Relaxed point defects in BeZn3Se4 (I-42m)

Each is one defect in a periodic cell, named by the atoms that it adds and removes. Nearby atoms may have rearranged, and its site needn't be the most stable one. Unless it was free, the lattice is the bulk crystal's, which may come from another functional.

Be in place of one Se atom (Be7Se23Zn18, charge -1, atomic moments summing to 0.5 μB), relaxed in r2SCAN+rVV10:
48
Lattice="2.7597 -8.2791 -5.502 2.7597 8.2791 -5.502 8.2791 -2.7597 5.502" pbc="T T T"
Zn 5.554 -2.737 -8.171
Zn 5.709 2.283 -8.139
Se 7.051 -1.315 -6.908
Se 4.15 -4.128 -6.727
Se 3.984 1.421 -6.681
Be 8.267 -2.683 -5.568
Be 2.806 -2.859 -5.476
Zn 5.537 -0.063 -5.482
Zn 5.65 -5.863 -5.296
Be 3.784 -6.747 -4.554
Se 7.03 -4.026 -4.259
Se 12.483 -4.07 -4.178
Se 4.061 -1.515 -4.167
Se 9.583 -1.462 -4.193
Se 7.02 1.462 -4.207
Se 4.041 4.076 -4.183
Zn 5.241 -7.54 -3.035
Zn 8.304 -5.471 -2.779
Zn 5.561 2.789 -2.797
Zn 5.525 -2.848 -2.745
Zn 11.037 -2.758 -2.718
Zn 2.792 -0.008 -2.723
Zn 8.272 -0.017 -2.738
Se 9.685 -9.717 -1.353
Se 4.363 1.258 -1.386
Se 6.823 -6.746 -1.321
Se 9.786 -4.28 -1.263
Se 4.185 -4.247 -1.27
Se 6.842 -1.367 -1.292
Se 1.267 -1.295 -1.321
Se 9.742 1.288 -1.296
Se 6.823 4.264 -1.328
Be 10.879 5.446 -0.109
Zn 8.269 -8.249 0.018
Be 5.545 -5.478 0.006
Zn 8.325 -2.795 0.034
Zn 2.754 -2.726 0.021
Be 5.527 -0.057 -0.02
Zn 8.263 2.765 -0.005
Be 11.008 0.006 0.054
Se 6.825 -4.214 1.345
Se 4.082 -1.136 1.315
Se 6.82 1.28 1.294
Se 9.861 -6.966 1.365
Se 9.741 -1.297 1.357
Zn 8.34 -5.596 2.723
Zn 5.418 -2.665 2.664
Zn 8.312 0.052 2.787

Be in place of one Se atom (Be7Se23Zn18, charge -3, atomic moments summing to 0.6 μB), loosely relaxed in r2SCAN+rVV10:
48
Lattice="2.7597 -8.2791 -5.502 2.7597 8.2791 -5.502 8.2791 -2.7597 5.502" pbc="T T T"
Zn 5.514 -2.692 -8.196
Zn 5.839 2.308 -8.226
Se 4.122 -4.057 -6.773
Se 7.063 -1.392 -6.85
Se 4.012 1.47 -6.71
Be 2.78 -2.83 -5.499
Be 8.264 -2.719 -5.525
Zn 5.54 -0.056 -5.527
Zn 5.498 -5.903 -5.185
Be 3.809 -6.999 -4.457
Se 12.483 -4.057 -4.23
Se 7.039 -4.047 -4.235
Se 4.07 -1.499 -4.183
Se 9.607 -1.445 -4.198
Se 7.021 1.466 -4.214
Se 4.039 4.087 -4.193
Zn 5.23 -7.554 -2.974
Zn 5.533 -2.853 -2.763
Zn 5.543 2.779 -2.789
Zn 8.268 -5.501 -2.742
Zn 11.091 -2.74 -2.746
Zn 2.783 -0.017 -2.718
Zn 8.282 -0.012 -2.742
Se 9.667 -9.772 -1.396
Se 1.246 -1.309 -1.357
Se 4.321 1.274 -1.375
Se 4.211 -4.218 -1.256
Se 9.785 -4.234 -1.293
Se 6.835 -1.345 -1.304
Se 9.733 1.3 -1.296
Se 6.819 4.245 -1.322
Se 6.855 -6.782 -1.248
Zn 8.366 -8.262 0.009
Be 5.564 -5.473 0.001
Zn 8.311 -2.785 0.021
Zn 2.759 -2.694 -0.007
Be 5.496 -0.055 -0.029
Be 11.007 0 0.046
Zn 8.247 2.763 0.046
Se 6.814 -4.21 1.329
Se 4.114 -1.178 1.294
Se 6.783 1.265 1.304
Se 9.84 -6.889 1.354
Se 9.72 -1.282 1.362
Zn 5.412 -2.668 2.642
Zn 8.341 -5.577 2.686
Zn 8.274 0.053 2.838
Be 8.222 -2.737 5.424

One interstitial Be atom (Be17Se64Zn48, charge +2), relaxed in r2SCAN+rVV10:
129
Lattice="0 -11.0388 -11.0041 -11.0388 0 -11.0041 11.0388 0 -11.0041" pbc="T T T"
Se -1.461 -9.576 -28.808
Be -2.756 -8.29 -27.519
Be 2.76 -8.287 -27.496
Se -4.025 -9.6 -26.207
Se 1.472 -9.591 -26.203
Se -1.434 -7.013 -26.226
Zn 0.023 -8.296 -24.764
Zn 5.518 -8.286 -24.747
Zn 2.777 -5.53 -24.741
Se -6.805 -9.753 -23.292
Se -1.257 -9.795 -23.334
Se 4.222 -9.755 -23.304
Se -4.169 -6.8 -23.268
Se 1.294 -6.827 -23.306
Se -1.348 -4.259 -23.275
Be -11.03 -11.022 -21.996
Be 5.513 -11.022 -21.988
Zn -2.752 -8.475 -22.003
Zn 2.782 -8.277 -22.004
Be -2.745 -5.537 -22.002
Be 0.085 -5.529 -21.993
Be 5.53 -5.53 -21.991
Se -4.248 -9.788 -20.665
Se 1.304 -9.757 -20.711
Se -9.732 -9.745 -20.701
Se 6.814 -9.747 -20.697
Se -6.816 -6.828 -20.694
Se -1.348 -6.801 -20.729
Se 4.236 -6.825 -20.691
Se -4.164 -4.256 -20.727
Se 1.302 -4.229 -20.694
Se -1.266 -1.274 -20.669
Zn -11.036 -8.285 -19.259
Zn 2.776 -5.531 -19.261
Zn 8.281 -5.529 -19.26
Zn 5.519 -2.773 -19.256
Zn 2.761 -0.007 -19.256
Zn 8.277 -11.016 -19.247
Zn -5.538 -8.295 -19.243
Zn 5.523 -8.291 -19.248
Zn 0.023 -2.764 -19.243
Zn 0.095 -8.419 -19.132
Zn -2.752 -5.533 -19.087
Se -6.996 -9.582 -17.8
Se -1.497 -9.597 -17.786
Se 4.049 -9.582 -17.8
Se -9.559 -7 -17.811
Se -4.075 -7.019 -17.774
Se 1.477 -6.983 -17.793
Se 6.994 -7 -17.809
Se -6.988 -4.076 -17.801
Se 4.041 -4.057 -17.81
Se -1.438 -4.041 -17.773
Se -4.023 -1.469 -17.793
Se 1.479 -1.474 -17.802
Be -2.763 -8.29 -16.463
Be 2.767 -8.3 -16.481
Zn -5.526 -5.527 -16.475
Zn 0.005 -5.535 -16.468
Zn 5.511 -5.535 -16.548
Be -8.276 -2.762 -16.489
Be -2.759 -2.772 -16.467
Be 2.758 -2.771 -16.49
Be 8.278 -2.77 -16.514
Zn -5.526 -0.012 -16.503
Zn 0.003 -0.009 -16.512
Zn 5.517 -0.008 -16.51
Se -4.063 -9.585 -15.191
Se 1.465 -9.588 -15.191
Se -6.991 -6.994 -15.188
Se -1.468 -6.996 -15.186
Se 4.061 -6.976 -15.189
Se -9.571 -4.085 -15.194
Se -4.053 -4.068 -15.187
Se 1.473 -4.066 -15.184
Se 6.952 -4.044 -15.223
Se -6.983 -1.474 -15.19
Se -1.455 -1.477 -15.198
Se 4.049 -1.468 -15.198
Zn 8.275 -5.53 -13.915
Zn 5.456 -8.395 -13.845
Zn 5.499 -2.762 -13.758
Zn -8.275 -0.01 -13.75
Zn -2.759 -0.049 -13.75
Zn -2.754 -11.016 -13.746
Zn -0.002 -8.289 -13.748
Zn -2.763 -5.532 -13.737
Zn 2.747 -5.531 -13.736
Zn -5.515 -2.772 -13.747
Zn -0.004 -2.777 -13.742
Zn 2.759 -0.011 -13.747
Se -1.287 -9.753 -12.297
Se -4.233 -6.822 -12.299
Se 1.28 -6.816 -12.302
Se -6.796 -4.244 -12.302
Se -1.291 -4.24 -12.3
Se 4.226 -4.23 -12.302
Se -9.748 -1.304 -12.287
Se -4.23 -1.307 -12.297
Se 1.298 -1.309 -12.3
Se 6.778 -1.268 -12.328
Zn -2.759 -8.279 -11.005
Zn 2.745 -8.275 -11.014
Be -0.009 -5.529 -10.988
Be 5.437 -5.526 -10.99
Zn -8.258 -2.781 -11.015
Zn -2.76 -2.78 -11.004
Zn 2.74 -2.783 -10.998
Zn 8.28 -2.587 -11.007
Be -5.525 -0.036 -10.992
Be 0.008 -0.041 -10.986
Se -1.294 -6.826 -9.691
Se -4.225 -4.233 -9.689
Se 1.286 -4.237 -9.687
Se -6.823 -1.312 -9.695
Se -1.291 -1.315 -9.694
Se 4.228 -1.314 -9.706
Zn 2.748 -5.529 -8.255
Zn -0.002 -2.771 -8.244
Zn 5.453 -2.672 -8.152
Zn -2.753 -0.051 -8.241
Zn 2.767 -0.018 -8.24
Se -1.472 -4.059 -6.802
Se -4.057 -1.484 -6.796
Se 1.472 -1.48 -6.796
Zn 0.01 -5.526 -5.54
Zn 0.009 -0.016 -5.497
Se -1.489 -1.466 -4.193
Zn 0.08 -2.668 -2.842

Se in place of one Zn atom (Be16Se65Zn47, charge +2), relaxed in r2SCAN+rVV10:
128
Lattice="0 -11.0388 -11.0041 -11.0388 0 -11.0041 11.0388 0 -11.0041" pbc="T T T"
Se -1.539 -9.502 -28.886
Se -4.078 -9.575 -26.198
Se -1.467 -6.963 -26.198
Se 1.581 -9.458 -26.128
Zn -2.819 -10.983 -24.702
Zn -0.057 -8.219 -24.701
Se -6.806 -9.747 -23.312
Se -1.292 -9.747 -23.301
Se 4.24 -9.734 -23.301
Se -4.233 -6.807 -23.308
Se 1.303 -6.798 -23.301
Se -1.291 -4.233 -23.31
Be -5.521 -11.026 -21.997
Zn -2.773 -8.266 -22.003
Zn 2.755 -8.282 -21.996
Be -5.521 -5.52 -21.999
Be -0.014 -5.519 -21.997
Be 5.518 -5.52 -22
Se -9.738 -9.737 -20.727
Se -4.222 -9.742 -20.705
Se 1.293 -9.745 -20.698
Se 6.807 -9.729 -20.707
Se -6.812 -6.812 -20.704
Se -1.297 -6.818 -20.703
Se 4.225 -6.814 -20.694
Se -4.228 -4.227 -20.706
Se 1.308 -4.229 -20.706
Se -1.301 -1.301 -20.726
Zn -8.215 -10.963 -19.321
Zn -2.756 -11.032 -19.257
Zn -5.496 -8.26 -19.278
Zn -0.008 -8.283 -19.256
Zn -2.779 -5.54 -19.278
Zn -0.077 -2.824 -19.321
Zn 5.505 -8.286 -19.247
Zn 2.754 -5.532 -19.248
Se 1.533 -1.534 -17.876
Se -6.965 -9.561 -17.818
Se -1.471 -9.569 -17.809
Se 4.041 -9.57 -17.81
Se -9.561 -6.965 -17.818
Se -4.044 -6.992 -17.807
Se 1.469 -6.997 -17.811
Se 6.999 -7 -17.808
Se -1.479 -4.073 -17.817
Se -6.994 -4.045 -17.807
Se 4.037 -4.038 -17.807
Se -4.074 -1.478 -17.818
Be -8.213 -8.213 -16.576
Be -2.827 -2.826 -16.576
Be -2.755 -8.284 -16.5
Be 2.754 -8.285 -16.497
Zn -5.52 -5.519 -16.54
Zn 0.002 -5.541 -16.52
Zn 5.518 -5.52 -16.481
Be 8.283 -2.756 -16.496
Se 0.001 0.001 -16.498
Be 8.23 -8.233 -16.413
Be 2.806 -2.806 -16.411
Se -4.049 -9.58 -15.202
Se 1.464 -9.576 -15.203
Se -6.982 -6.981 -15.196
Se -1.459 -6.988 -15.205
Se 4.052 -6.984 -15.206
Se -9.581 -4.051 -15.202
Se -4.058 -4.059 -15.197
Se 1.465 -4.076 -15.193
Se 6.983 -4.056 -15.205
Se -6.99 -1.46 -15.204
Se 4.077 -1.465 -15.193
Se -1.581 -1.582 -15.126
Zn 2.759 -11.031 -13.758
Zn -5.505 -8.286 -13.766
Zn 0.009 -8.28 -13.76
Zn -8.285 -5.506 -13.765
Zn -2.752 -5.534 -13.767
Zn -5.533 -2.753 -13.767
Zn 11.03 -2.759 -13.758
Zn 8.281 -0.01 -13.757
Zn 5.503 -8.26 -13.738
Zn 2.778 -5.534 -13.738
Zn 8.26 -5.504 -13.737
Zn 0.056 -2.819 -13.697
Zn 5.536 -2.779 -13.737
Zn 2.819 -0.057 -13.696
Se -1.287 -9.75 -12.316
Se -4.232 -6.807 -12.313
Se 1.29 -6.806 -12.308
Se -6.808 -4.23 -12.313
Se -1.303 -4.241 -12.298
Se 4.232 -4.231 -12.304
Se -9.751 -1.289 -12.315
Se -4.242 -1.303 -12.297
Se 1.29 -1.29 -12.296
Se 6.805 -1.29 -12.306
Zn -2.757 -8.283 -11.034
Zn 2.781 -8.257 -11.032
Be 0.011 -5.52 -10.994
Zn -8.283 -2.757 -11.033
Zn -2.758 -2.757 -10.996
Zn 2.772 -2.772 -10.999
Zn 8.257 -2.78 -11.031
Be -0.002 -0.001 -10.977
Be 5.518 -0.012 -10.993
Se -1.309 -6.81 -9.702
Se -4.227 -4.225 -9.691
Se 1.296 -4.222 -9.701
Se -6.809 -1.309 -9.701
Se -1.296 -1.296 -9.696
Se 4.22 -1.297 -9.7
Zn 0.075 -8.216 -8.317
Zn 2.778 -5.497 -8.274
Zn 0.006 -2.757 -8.253
Zn 5.497 -2.779 -8.274
Zn 8.214 -0.075 -8.317
Zn 2.756 -0.008 -8.252
Zn -2.756 -5.507 -8.245
Zn -5.506 -2.755 -8.243
Se -1.471 -4.043 -6.807
Se -4.042 -1.469 -6.806
Se 1.47 -1.471 -6.805
Zn -0.003 -5.497 -5.514
Be 2.752 -2.756 -5.495
Zn -5.495 0 -5.512
Zn 0 -0.001 -5.512
Zn 5.494 0 -5.515
Se -1.465 -1.465 -4.199
Be 0 0 -0.015

Se in place of one Be atom (Be15Se65Zn48, charge +2), relaxed in r2SCAN+rVV10:
128
Lattice="0 -11.0388 -11.0041 -11.0388 0 -11.0041 11.0388 0 -11.0041" pbc="T T T"
Se -1.474 -9.562 -28.78
Zn -0.001 -11.035 -27.476
Be 2.757 -8.278 -27.478
Se -4.058 -9.572 -26.194
Se 1.465 -9.57 -26.192
Se -1.464 -6.977 -26.196
Zn -0.003 -8.276 -24.751
Zn 5.502 -8.278 -24.752
Zn 2.756 -5.532 -24.752
Zn -2.756 -11.029 -24.748
Se -6.798 -9.741 -23.311
Se -1.288 -9.744 -23.308
Se 4.229 -9.745 -23.306
Se -4.232 -6.807 -23.307
Se 1.288 -6.805 -23.306
Se -1.299 -4.24 -23.31
Be -5.502 -11.035 -21.998
Be -0.002 -11.033 -21.997
Be 5.5 -11.034 -21.998
Zn -2.76 -8.279 -22.023
Zn 2.756 -8.278 -22.01
Be -0.002 -5.534 -21.998
Be 5.519 -5.515 -21.985
Zn 8.195 -8.195 -21.941
Zn 2.842 -2.842 -21.939
Se -4.224 -9.74 -20.705
Se 1.293 -9.738 -20.703
Se 6.803 -9.736 -20.697
Se -6.793 -6.788 -20.68
Se -1.299 -6.813 -20.706
Se 4.223 -6.812 -20.705
Se -4.251 -4.241 -20.682
Se 1.298 -4.232 -20.699
Se -9.552 -9.55 -20.51
Se -1.489 -1.487 -20.507
Zn 2.756 -11.028 -19.266
Zn -5.501 -8.28 -19.259
Zn 0.001 -8.275 -19.264
Zn -2.758 -5.532 -19.261
Zn 8.182 -10.967 -19.158
Zn 5.508 -8.258 -19.243
Zn 10.971 -8.181 -19.158
Zn 2.777 -5.528 -19.245
Zn 8.262 -5.508 -19.246
Zn 0.067 -2.856 -19.156
Zn 5.528 -2.776 -19.246
Zn 2.856 -0.067 -19.158
Se -1.475 -9.563 -17.82
Se 4.049 -9.565 -17.813
Se -6.966 -9.547 -17.783
Se -9.55 -6.961 -17.784
Se -4.05 -6.984 -17.806
Se 1.468 -6.984 -17.813
Se 6.988 -6.986 -17.802
Se -1.491 -4.069 -17.781
Se -6.989 -4.044 -17.807
Se 4.048 -4.047 -17.802
Se -4.074 -1.484 -17.783
Se 1.471 -1.47 -17.776
Zn -0.003 -11.037 -16.561
Zn 5.517 -11.014 -16.511
Be -2.76 -8.28 -16.516
Be 2.772 -8.262 -16.517
Be 8.264 -8.262 -16.473
Zn -5.519 -5.513 -16.513
Zn 0.016 -5.518 -16.508
Zn 5.516 -5.518 -16.511
Zn 11.017 -5.513 -16.514
Be -2.759 -2.753 -16.472
Be 2.77 -2.772 -16.473
Be 8.258 -2.774 -16.52
Zn 5.517 -0.019 -16.511
Se -4.078 -9.555 -15.218
Se 1.464 -9.571 -15.235
Se -6.982 -6.977 -15.197
Se -1.487 -6.963 -15.215
Se 4.053 -6.981 -15.201
Se -9.557 -4.069 -15.219
Se -4.058 -4.054 -15.194
Se 1.463 -4.056 -15.189
Se 6.979 -4.054 -15.202
Se -6.964 -1.479 -15.216
Se -1.466 -1.462 -15.185
Se 4.055 -1.463 -15.191
Zn 2.865 -10.952 -13.86
Zn 0.083 -8.171 -13.861
Zn 10.954 -2.863 -13.857
Zn 8.172 -0.08 -13.858
Zn 5.53 -8.259 -13.765
Zn 2.774 -5.508 -13.76
Zn 8.258 -5.53 -13.765
Zn 5.505 -2.777 -13.763
Zn -2.752 -5.495 -13.745
Zn 0.006 -2.753 -13.744
Zn -5.498 -2.747 -13.745
Zn 2.759 0 -13.746
Se -1.453 -9.581 -12.506
Se -9.588 -1.446 -12.5
Se -4.244 -6.788 -12.319
Se 1.291 -6.798 -12.302
Se -6.791 -4.239 -12.321
Se -1.288 -4.223 -12.3
Se 4.225 -4.227 -12.302
Se -4.227 -1.283 -12.3
Se 1.287 -1.281 -12.304
Se 6.794 -1.292 -12.306
Zn 2.857 -8.181 -11.074
Zn 8.181 -2.852 -11.076
Se -0.002 -11.037 -11.01
Be -0.001 -5.498 -10.993
Be 5.516 -5.516 -11.004
Zn -2.756 -2.752 -11.004
Zn 2.753 -2.75 -11.019
Se -1.298 -6.805 -9.697
Se -4.223 -4.22 -9.701
Se 1.294 -4.218 -9.702
Se -6.807 -1.296 -9.697
Se -1.296 -1.291 -9.698
Se 4.219 -1.289 -9.702
Zn 2.756 -5.495 -8.256
Zn -0.005 -2.756 -8.261
Zn 5.499 -2.747 -8.259
Zn -2.761 -0.001 -8.261
Se -1.472 -4.046 -6.812
Se -4.054 -1.467 -6.811
Se 1.472 -1.469 -6.817
Be 2.757 -2.752 -5.513
Se -1.469 -1.465 -4.234

One Zn vacancy (Be16Se64Zn47, charge -2), relaxed in r2SCAN+rVV10:
127
Lattice="0 -11.0388 -11.0041 -11.0388 0 -11.0041 11.0388 0 -11.0041" pbc="T T T"
Be -0.002 -11.037 -32.973
Zn -2.691 -10.957 -30.177
Zn -0.08 -8.346 -30.174
Se -1.409 -9.631 -28.696
Zn 5.488 -11.036 -27.522
Be 2.732 -8.304 -27.451
Zn 0.003 -5.546 -27.522
Se 1.413 -9.627 -26.334
Se -4.044 -9.574 -26.21
Se -1.465 -6.992 -26.212
Zn 2.691 -10.958 -24.855
Zn 0.081 -8.347 -24.857
Zn 8.276 -11.036 -24.75
Zn -5.504 -8.296 -24.776
Zn 5.51 -8.281 -24.755
Zn -2.743 -5.535 -24.776
Zn 2.757 -5.529 -24.754
Zn 0.004 -2.761 -24.751
Se -1.284 -9.754 -23.354
Se 4.223 -9.761 -23.325
Se -6.813 -9.739 -23.306
Se -4.229 -6.81 -23.315
Se 1.275 -6.814 -23.324
Se -1.299 -4.225 -23.308
Zn -2.737 -8.302 -22.051
Be 5.519 -11.03 -22.007
Zn -8.302 -8.301 -21.981
Zn 2.759 -8.278 -22.048
Zn 8.278 -8.278 -21.989
Be 0.007 -5.518 -22.007
Be 5.517 -5.518 -22.005
Zn 2.759 -2.76 -21.989
Zn -2.738 -2.737 -21.982
Se 6.819 -9.758 -20.695
Se -9.752 -9.749 -20.668
Se -4.223 -9.739 -20.714
Se 1.293 -9.745 -20.716
Se -6.812 -6.812 -20.705
Se -1.3 -6.817 -20.715
Se 4.22 -6.819 -20.712
Se -4.226 -4.224 -20.703
Se 1.279 -4.219 -20.696
Se -1.288 -1.288 -20.669
Zn 2.762 -11.034 -19.272
Zn 0.004 -8.277 -19.271
Zn 5.529 -8.28 -19.267
Zn -8.294 -5.531 -19.251
Zn 2.758 -5.51 -19.269
Zn -5.534 -8.297 -19.249
Zn -2.744 -5.507 -19.25
Zn -5.504 -2.742 -19.247
Zn 0.078 -2.694 -19.172
Zn 2.688 -0.082 -19.172
Se -7 -9.568 -17.814
Se -1.471 -9.57 -17.815
Se 4.048 -9.573 -17.813
Se -9.567 -6.994 -17.814
Se -4.052 -6.989 -17.82
Se 1.463 -6.989 -17.814
Se 6.977 -6.977 -17.819
Se 4.057 -4.06 -17.82
Se -6.99 -4.048 -17.818
Se -1.474 -4.042 -17.813
Se -4.041 -1.469 -17.811
Se 1.402 -1.407 -17.692
Be 8.311 -8.309 -16.568
Be 2.723 -2.728 -16.569
Zn -0.001 -11.037 -16.514
Be -2.765 -8.275 -16.501
Be 2.762 -8.274 -16.506
Zn -5.521 -5.519 -16.5
Zn -0.005 -5.491 -16.517
Zn 5.518 -5.518 -16.529
Be -8.276 -2.76 -16.501
Be 8.274 -2.761 -16.507
Zn -5.49 0 -16.516
Be -2.734 -2.733 -16.442
Se -1.412 -1.413 -15.324
Se -4.053 -9.577 -15.202
Se 1.465 -9.574 -15.199
Se -6.975 -6.973 -15.192
Se -1.463 -6.987 -15.2
Se 4.053 -6.985 -15.195
Se -9.576 -4.051 -15.201
Se -4.066 -4.066 -15.192
Se 6.985 -4.053 -15.197
Se 1.463 -4.046 -15.207
Se -6.986 -1.46 -15.2
Se 4.042 -1.464 -15.209
Zn 2.742 -5.505 -13.771
Zn -0.082 -2.695 -13.847
Zn 5.502 -2.741 -13.774
Zn -2.694 -0.083 -13.846
Zn -0.004 -8.276 -13.746
Zn -2.76 -5.513 -13.749
Zn -5.511 -2.758 -13.75
Zn -8.276 -0.003 -13.745
Se -1.291 -9.748 -12.3
Se -4.227 -6.815 -12.302
Se 1.296 -6.812 -12.301
Se -6.817 -4.224 -12.304
Se -1.279 -4.225 -12.319
Se 4.227 -4.226 -12.313
Se -9.751 -1.288 -12.299
Se -4.227 -1.277 -12.318
Se 1.283 -1.283 -12.349
Se 6.81 -1.298 -12.303
Be -0.009 -5.52 -11.001
Be 5.519 -5.516 -11.003
Zn -2.763 -2.762 -11.041
Zn 2.735 -2.735 -11.046
Be -5.522 -0.008 -11.001
Be -0.001 0.001 -11.038
Se -1.28 -6.82 -9.692
Se -4.222 -4.222 -9.705
Se 1.299 -4.222 -9.708
Se -6.821 -1.28 -9.691
Se -1.294 -1.294 -9.712
Se 4.223 -1.3 -9.709
Zn -2.759 -5.531 -8.264
Zn -5.532 -2.759 -8.264
Zn -0.004 -2.761 -8.267
Zn -2.763 -0.004 -8.268
Se -1.467 -4.048 -6.81
Se -4.052 -1.464 -6.811
Se 1.468 -1.466 -6.812
Se -1.466 -1.464 -4.195
